Relaxed surfaces of GeS2Li3 (R-3m)

Miller indices refer to the conventional cell with roughly a = 4.0 Å, c = 45.5 Å. A slab's termination, or an adsorbate's site, needn't be the most stable one. Unless it was free, the lattice is the bulk crystal's, which may come from another functional.

A (0001) slab (2 Ge, 6 Li and 4 S atoms), relaxed in r2SCAN with the first 3 atoms held:
12
Lattice="4.0712 0 0 -2.0356 3.5257 0 0 0 27.0588" pbc="T T F"
Li 0 0 11.782
Li 2.036 1.175 13.633
S 0 0 14.219
Li 0 0 7.111
S 0 2.35 7.748
Li 2.036 1.175 8.599
Li 0 2.35 10.216
S 2.036 1.175 11.048
Ge 0 0 16.447
Ge 0 2.35 17.228
S 0 2.35 19.467
Li 2.036 1.175 19.732

A (0001) slab (2 Ge, 6 Li and 4 S atoms), relaxed in r2SCAN:
12
Lattice="4.0712 0 0 -2.0356 3.5257 0 0 0 27.2747" pbc="T T F"
Li 0 0 7.186
S 0 2.35 7.834
Li 2.036 1.175 8.606
Li 0 2.35 10.43
S 2.036 1.175 11.027
Ge 2.036 1.175 13.255
Ge 0 0 14.019
S 0 0 16.248
Li 0 2.35 16.844
Li 0 0 18.669
S 0 2.35 19.441
Li 2.036 1.175 20.089

A (10-14) slab (8 Ge, 24 Li and 16 S atoms), relaxed in r2SCAN:
48
Lattice="4.0712 0 0 0 15.5757 0 0 0 26.071" pbc="T T F"
Li 0 3.421 7.209
Li 2.036 6.808 7.368
Ge 2.036 13.485 7.406
Li 0 10.302 7.511
S 0 1.105 7.727
S 2.036 4.488 7.972
S 0 7.95 8.106
S 2.036 11.321 8.116
Ge 0 14.562 8.334
Li 2.036 1.948 8.716
Li 0 5.602 8.857
Li 2.036 8.992 9.014
Li 2.036 4.458 10.4
Li 0 7.855 10.575
Li 2.036 11.479 10.581
Ge 0 14.504 10.855
S 2.036 2.14 11.163
S 0 5.508 11.327
S 2.036 9.01 11.43
S 0 12.38 11.513
Ge 2.036 0.011 11.786
Li 0 3.052 12.108
Li 2.036 6.649 12.171
Li 0 10.061 12.308
Li 0 5.515 13.763
Li 2.036 8.927 13.9
Li 0 12.523 13.963
Ge 2.036 15.565 14.285
S 0 3.196 14.558
S 2.036 6.565 14.641
S 0 10.067 14.743
S 2.036 13.436 14.908
Ge 0 1.072 15.216
Li 2.036 4.096 15.49
Li 0 7.721 15.496
Li 2.036 11.117 15.671
Li 2.036 6.584 17.057
Li 0 9.974 17.214
Li 2.036 13.627 17.355
Ge 0 1.014 17.737
S 2.036 4.255 17.955
S 0 7.625 17.965
S 2.036 11.087 18.099
S 0 14.471 18.344
Li 0 5.273 18.56
Ge 2.036 2.091 18.665
Li 2.036 8.768 18.703
Li 0 12.155 18.862

A (1 0 -1 19) slab (12 Ge, 36 Li and 24 S atoms), relaxed in r2SCAN with the first 37 atoms held:
72
Lattice="4.0712 0 0 -2.0356 26.8163 0 0 0 29.641" pbc="T T F"
Li 2.036 7.43 12.518
S 0 3.063 12.719
S 0 8.734 12.681
Li 2.036 1.628 12.754
Li 2.036 4.448 12.758
Ge 2.036 12.904 12.777
Ge 0 14.306 12.791
Li 0 22.762 12.81
S 2.036 24.147 12.849
Li 0 25.582 12.814
S 2.036 18.476 12.887
Li 0 19.78 13.05
Li 0 10.366 14.471
S 2.036 11.67 14.633
Li 0 4.564 14.706
S 2.036 5.999 14.671
Li 0 7.384 14.71
Ge 0 15.84 14.729
Ge 2.036 17.242 14.743
S 2.036 0.267 14.802
Li 0 1.702 14.766
S 0 21.412 14.839
Li 2.036 25.697 14.762
Li 2.036 22.716 15.002
Li 2.036 13.302 16.423
S 0 8.935 16.623
S 0 14.605 16.586
Li 2.036 1.817 16.715
Li 2.036 4.637 16.718
Li 2.036 7.5 16.659
Li 2.036 10.32 16.662
Ge 2.036 18.776 16.682
Ge 0 20.178 16.696
S 0 3.202 16.754
S 2.036 24.348 16.792
Li 0 25.651 16.954
Li 0 16.238 18.375
S 0 9.622 6.962
Li 2.036 10.728 7.389
Ge 2.036 7.006 8.778
Ge 0 8.415 8.772
S 2.036 12.583 8.945
Li 0 13.713 9.376
S 2.036 5.784 10.714
Ge 0 9.922 10.801
Ge 2.036 11.355 10.8
S 2.036 0.138 10.859
Li 0 1.402 10.869
Li 0 4.717 10.865
S 0 15.535 10.918
Li 2.036 25.604 10.913
Li 2.036 16.647 11.361
S 2.036 11.836 18.514
Li 0 4.796 18.618
Li 0 10.4 18.617
Li 0 13.201 18.607
S 2.036 17.574 18.568
S 2.036 6.094 18.688
Li 0 7.56 18.652
Ge 0 21.732 18.705
Ge 2.036 23.156 18.755
Li 2.036 19.512 20.038
Li 2.036 15.949 20.439
Li 2.036 7.684 20.547
Li 2.036 13.249 20.527
S 0 14.741 20.475
S 0 20.532 20.532
S 0 8.988 20.619
Li 2.036 10.454 20.588
Li 0 13.24 22.434
Li 0 10.576 22.486
S 2.036 11.908 22.497

A (10-11) slab (6 Ge, 18 Li and 12 S atoms), relaxed in r2SCAN:
36
Lattice="4.0712 0 0 -2.0356 14.8958 0 0 0 24.2293" pbc="T T F"
Ge 2.036 0.381 7.214
S 2.036 2.566 7.243
Li 2.036 4.949 7.207
Li 0 8.179 8.112
S 0 5.775 8.197
Li 0 3.193 8.445
Li 2.036 11.554 8.955
S 2.036 9.123 9.076
Li 2.036 6.673 9.316
Ge 0 14.69 9.699
S 0 12.413 9.777
Li 0 9.952 10.191
Li 0 5.203 10.574
S 0 2.786 10.837
Ge 0 0.554 10.898
Li 2.036 8.492 11.469
S 2.036 6.028 11.686
Li 2.036 3.426 11.986
Li 0 12.026 12.243
S 0 9.425 12.543
Li 0 6.96 12.76
Ge 0 0.002 13.331
S 2.036 12.666 13.392
Li 2.036 10.249 13.655
Li 2.036 5.501 14.038
Ge 2.036 0.762 14.53
S 2.036 3.039 14.452
Li 0 8.779 14.913
S 0 6.33 15.153
Li 0 3.898 15.274
Li 2.036 12.26 15.785
S 2.036 9.677 16.032
Li 2.036 7.273 16.117
Ge 2.036 0.176 17.015
Li 0 10.503 17.022
S 0 12.886 16.986
